Relaxed point defects in Cu2GaAlTe4 (I-4)

Each is one defect in a periodic cell, named by the atoms that it adds and removes. Nearby atoms may have rearranged, and its site needn't be the most stable one. Unless it was free, the lattice is the bulk crystal's, which may come from another functional.

One Cu vacancy (Al8Cu15Ga8Te32), relaxed in r2SCAN+rVV10:
63
Lattice="-12.0184 0 0 0 -12.0184 0 18.0276 18.0276 11.9557" pbc="T T T"
Ga -9.033 -9.058 0.035
Ga -2.985 -8.97 0.035
Cu -0.039 -6.056 0.045
Cu -6.013 -6.006 0.002
Ga -9.026 -3.009 0.007
Ga -2.993 -3 0.007
Cu -6.006 -0.003 0.002
Cu 0.039 0.046 0.045
Te -7.451 -7.507 1.498
Te -4.57 -4.505 1.497
Te 1.435 -4.524 1.503
Te -7.449 -1.505 1.497
Te -1.435 -1.485 1.503
Te -4.567 1.498 1.498
Te -1.394 -7.593 1.58
Te 1.394 1.583 1.58
Al -2.974 -6.031 2.947
Al 2.974 0.021 2.947
Al 2.983 -6.04 3.031
Cu -6.009 -3.005 2.989
Cu 0 -3.005 2.989
Al -2.983 0.03 3.031
Cu -6.009 3.005 2.989
Te -1.421 1.61 4.398
Te 1.421 4.399 4.398
Te -1.507 -4.446 4.48
Te 4.509 -4.444 4.481
Te -4.509 -1.565 4.481
Te 1.507 -1.563 4.48
Te 4.49 1.57 4.475
Te -4.49 4.439 4.475
Ga -0.044 0.019 5.942
Cu -2.958 2.966 5.933
Cu 2.958 3.044 5.933
Ga 0.044 5.99 5.942
Cu 3.007 -3.001 5.976
Ga 6.005 0.012 5.971
Ga 6.014 5.997 5.971
Cu 9.011 9.01 5.976
Te 1.561 1.5 7.456
Te 7.589 1.513 7.464
Te 4.429 4.496 7.464
Te 10.458 4.509 7.456
Te 1.572 7.514 7.475
Te 7.573 7.509 7.479
Te 4.445 10.519 7.479
Te 10.446 10.514 7.475
Al 6.009 3.005 8.967
Al 12.018 3.005 8.952
Cu 3.015 6.014 8.97
Cu 9.018 5.998 8.964
Al 6.009 9.014 8.982
Al 12.018 9.014 8.967
Cu 3 12.029 8.964
Cu 9.003 12.014 8.97
Te 7.501 4.584 10.47
Te 13.523 4.569 10.454
Te 10.519 7.442 10.458
Te 4.505 7.453 10.478
Te 7.513 10.575 10.478
Te 13.518 10.586 10.458
Te 4.517 13.443 10.47
Te 10.513 13.459 10.454

Sb in place of one Te atom (Al12Cu24Ga12SbTe47, charge -1), relaxed in r2SCAN+rVV10:
96
Lattice="-9.0138 -9.0138 -5.9779 9.0138 -9.0138 -5.9779 6.0092 -6.0092 11.9557" pbc="T T T"
Sb 1.33 -16.54 -10.442
Cu -0.007 -15.024 -8.966
Te -1.512 -16.461 -7.462
Te 1.49 -13.586 -7.482
Ga 0.014 -18.038 -5.998
Cu -3.009 -15.017 -5.974
Cu 3.003 -15.036 -6.002
Ga -5.996 -11.988 -5.968
Ga 0.022 -12.014 -5.981
Ga 6.006 -12.025 -5.965
Te 4.451 -19.534 -4.486
Te 1.567 -16.525 -4.487
Te -1.56 -13.516 -4.482
Te 4.426 -13.54 -4.486
Te -4.436 -10.514 -4.464
Te 1.564 -10.493 -4.466
Te 7.579 -10.516 -4.501
Te -1.576 -7.514 -4.489
Te 4.455 -7.514 -4.486
Cu 3.009 -18.027 -2.995
Al 0.008 -15.021 -3
Al 6.007 -15.021 -2.996
Cu -2.999 -12.018 -2.982
Cu 3.008 -12.015 -2.997
Cu 9.02 -12.008 -2.995
Al -6.059 -8.962 -3.046
Al -0.005 -8.998 -2.986
Al 6.034 -9.012 -2.999
Cu -3.019 -6.002 -3.001
Cu 3.016 -6.006 -2.995
Te 1.512 -19.476 -1.5
Te 4.512 -16.588 -1.499
Te -4.499 -13.463 -1.489
Te 1.511 -13.463 -1.5
Te 7.513 -13.459 -1.508
Te -1.496 -10.57 -1.492
Te 4.514 -10.569 -1.511
Te 10.534 -10.582 -1.498
Te -4.501 -7.467 -1.508
Te 1.509 -7.442 -1.497
Te -1.505 -4.561 -1.507
Te 4.51 -4.555 -1.495
Ga 3.033 -21.031 0.005
Cu 0.01 -18.027 -0.009
Cu 6.019 -18.048 -0.019
Ga -2.994 -15.022 0.014
Ga 3.011 -15.028 0.005
Ga 9.008 -15.025 0.001
Cu -6.005 -12.02 0
Cu 0.007 -12.023 -0.004
Cu 6.011 -12.015 -0.011
Ga -3.007 -8.995 0
Ga 3.012 -9.013 -0.001
Cu -0.001 -5.997 -0.007
Te 4.57 -19.51 1.511
Te 1.425 -16.512 1.497
Te 7.444 -16.541 1.492
Te -1.439 -13.506 1.508
Te 4.576 -13.511 1.494
Te 10.576 -13.522 1.494
Te 1.446 -10.518 1.494
Te 7.453 -10.518 1.488
Te -1.429 -7.497 1.499
Te 4.566 -7.502 1.508
Te 1.444 -4.5 1.489
Al 3 -18.014 2.978
Al 9.022 -18.049 2.979
Cu 0.002 -15.007 3.002
Cu 6.009 -15.028 2.981
Cu 12.011 -15.034 2.976
Al -2.998 -11.999 3.01
Al 2.998 -12.03 2.997
Al 9.017 -12.016 2.983
Cu 0.008 -9.009 2.981
Cu 6.015 -9.015 2.983
Al 3 -5.997 2.991
Te -1.506 -16.461 4.477
Te 4.507 -16.465 4.486
Te 10.513 -16.473 4.48
Te 1.499 -13.552 4.485
Te 7.514 -13.582 4.471
Te 13.51 -13.589 4.459
Te -1.471 -10.467 4.475
Te 4.508 -10.453 4.475
Te 1.506 -7.567 4.476
Te 7.519 -7.568 4.475
Cu -3.002 -15.015 5.966
Cu 2.986 -15.022 5.97
Cu 9.016 -15.02 5.974
Ga 6.009 -12.022 5.976
Cu 3.004 -9.011 5.973
Ga -0.085 -12.102 6.07
Te 1.559 -10.51 7.454
Te 7.581 -10.516 7.464
Te 4.451 -7.523 7.474
Al 6.026 -9.016 8.97

Sb in place of one Te atom (Al12Cu24Ga12SbTe47, atomic moments summing to 0.7 μB), relaxed in r2SCAN+rVV10:
96
Lattice="-9.0138 -9.0138 -5.9779 9.0138 -9.0138 -5.9779 6.0092 -6.0092 11.9557" pbc="T T T"
Sb 1.353 -16.53 -10.442
Cu -0.041 -15.029 -8.974
Te -1.521 -16.472 -7.454
Te 1.513 -13.62 -7.499
Ga 0.02 -18.04 -5.985
Cu -3.013 -15.012 -5.965
Cu 3.016 -15.041 -5.986
Ga -5.986 -12.005 -5.957
Ga 0.004 -12.033 -5.995
Ga 5.998 -12.035 -5.981
Cu 3.001 -9.013 -5.972
Cu 8.966 -9.021 -5.982
Te 4.448 -19.526 -4.488
Te 1.569 -16.527 -4.477
Te -1.555 -13.522 -4.475
Te 4.437 -13.537 -4.477
Te -4.417 -10.525 -4.464
Te 1.564 -10.524 -4.483
Te 7.562 -10.534 -4.467
Te -1.562 -7.515 -4.481
Te 4.445 -7.513 -4.479
Cu 3.011 -18.025 -2.989
Al 0.008 -15.025 -2.986
Al 6.011 -15.033 -2.984
Cu -2.992 -12.026 -2.971
Cu 3.011 -12.019 -2.993
Cu 9.023 -12.023 -2.973
Al -6.042 -9.007 -3.036
Al 0.001 -9.017 -2.991
Al 6.004 -9.015 -2.983
Cu -3.009 -6.01 -2.995
Cu 3.006 -6.012 -2.987
Te 1.502 -19.461 -1.501
Te 4.514 -16.595 -1.492
Te -4.505 -13.461 -1.49
Te 1.507 -13.458 -1.499
Te 7.506 -13.461 -1.492
Te -1.489 -10.578 -1.491
Te 4.508 -10.581 -1.495
Te 10.537 -10.595 -1.486
Te -4.512 -7.464 -1.515
Te 1.5 -7.449 -1.498
Te -1.495 -4.571 -1.501
Te 4.507 -4.563 -1.497
Ga 2.998 -21.019 0.009
Cu 0.005 -18.028 0
Cu 6.024 -18.044 -0.01
Ga -2.992 -15.019 0.002
Ga 3.01 -15.021 -0.001
Ga 9.014 -15.029 0.003
Cu 0.009 -12.023 0.002
Cu 6.011 -12.016 0.005
Ga -3.006 -9.006 -0.011
Ga 3.005 -9.013 0.001
Cu 0.004 -6.004 0.004
Te 4.55 -19.502 1.501
Te 1.427 -16.511 1.493
Te 7.453 -16.537 1.499
Te -1.44 -13.512 1.501
Te 4.573 -13.518 1.5
Te 10.582 -13.528 1.51
Te 1.448 -10.518 1.499
Te 7.459 -10.518 1.496
Te -1.439 -7.504 1.493
Te 4.57 -7.512 1.504
Te 1.446 -4.502 1.499
Al 9.031 -18.053 2.966
Al 2.987 -18.005 2.989
Cu 0.006 -15.007 2.996
Cu 6.018 -15.023 2.985
Cu 12.02 -15.037 3
Al -2.986 -11.987 2.989
Al 3.007 -12.022 2.998
Al 9.016 -12.018 2.993
Cu 0.012 -9.001 2.977
Cu 6.016 -9.019 2.987
Al 3.008 -6.005 2.991
Te 4.51 -16.46 4.479
Te 10.502 -16.472 4.486
Te -1.49 -16.434 4.506
Te 1.509 -13.567 4.483
Te 7.515 -13.58 4.484
Te 13.519 -13.557 4.472
Te -1.474 -10.449 4.47
Te 4.509 -10.447 4.481
Te 1.511 -7.569 4.48
Te 7.518 -7.576 4.479
Cu 2.999 -15.025 5.975
Ga -0.065 -12.085 6.037
Ga 6.008 -12.012 5.982
Cu 3.007 -9.009 5.982
Cu 3.01 -3.016 5.991
Te 1.571 -10.524 7.453
Te 7.579 -10.507 7.484
Te 4.456 -7.51 7.479
Al 6.018 -9.004 8.981
